Crystal record: AgGeP (R3m)

This crystal was derived from AuGeP (R3m; itself a constructed crystal) by replacing Au by Ag.

r2SCAN: meta-GGA DFT (VASP), gave the structure
HSE06: hybrid DFT (VASP), relaxed for itself

Computing times, on virtual CPUs of a shared Intel Xeon server
Method | k-points | One run
r2SCAN (VASP) | 9×9×9 | not given
SCAN (GPAW) | 9×9×9 | 5.6 min on 2 CPUs
B1WC (VASP) | 4×4×4 | not given
HSE06 (VASP) | 4×4×4 | not given
RPA@r2SCAN (VASP) | n/a | not given
One run is the wall time to compute the 3-atom cell from scratch, at fixed geometry with those k-points, plus any analysis of its bands, orbitals and charges, which differs between methods. Semilocal runs correct the energies, forces and stresses of B1WC (VASP) and HSE06 (VASP) for a coarse k-mesh, and a single run's time leaves them out. The RPA's time for a cell covers about twenty starts of its program, on the primitive cell and several k-meshes, which count as one run.

The formation energy's elemental references include orthorhombic P. A mobility here is the drift mobility that phonons alone allow, with no impurities, defects or alloy disorder; a Hall mobility can be 0.6 to 2 times that. It is from the Boltzmann equation at the r2SCAN geometry, with bands fitted to a separate HSE06 run and spin–orbit coupling added. The phonons and couplings are PBEsol's, as the program for them takes no meta-GGA. The phonons are adjusted to match the speeds of sound and zone-centre vibrations of r2SCAN (VASP), and PBEsol's permittivity is lowered by a rule tuned to measured ones. In tests with r2SCAN the mobility was 0.7 to 1.2 times the highest measured one for the purest crystals (Si, Ge, GaAs and InP). Across 33 crystals this ratio was typically 1.3, as it was with PBEsol, and between 0.8 and 5 in four cases out of five. A change of under about 10% can be numerical. For holes, two kinds of valley lie so close in energy that HSE06's usual error could change the mobility greatly. The HSE06 k-mesh is coarse, which can put its gap about 0.05 eV off.

The crystal is trigonal (R3m). Its primitive cell in extended XYZ format, in Å:
3
Lattice="-1.7881 3.0971 0 1.7881 3.0971 0 1.7881 -1.0324 -5.9963" pbc="T T T"
P 0 2.065 -3.595
Ge 1.788 3.097 -2.491
Ag 1.788 3.097 -0.005

At 0 K, r2SCAN finds no imaginary vibration at the zone centre, though the machine-learned potential PET-OMAD-S finds it unstable, with imaginary vibration in a supercell of 24 atoms (down to 52i cm⁻¹). The RPA's numerical error is about 5 meV per atom in a crystal with a clear gap and 15 in one without, or at times three times that, so it doesn't resolve smaller differences. In RPA@r2SCAN (VASP), at the r2SCAN geometry, this crystal's formation energy from the elements is 0.036 eV/atom.

Property | Method and value
Band gap (eV) | r2SCAN gives 0.94, HSE06 gives 1.35
Formation energy (eV/atom) | r2SCAN gives 0.001, HSE06 gives −0.024
Volume per atom (Å³) | r2SCAN gives 22.14, HSE06 gives 22.41
Electron mobility at 300 K (mean over directions), in cm²/(V s) | r2SCAN gives 1558

In r2SCAN the gap is indirect; the valence edge is mainly P p and Ge p. With a denser mesh of phonons and another sample of states, r2SCAN gives an electron mobility at 300 K (mean over directions) of 1813 cm²/(V s). PBEsol in the program Quantum ESPRESSO disagrees on the band gap, giving 0.41 eV. All-electron LDA in the program FLEUR disagrees on the band gap, giving 0.55 eV.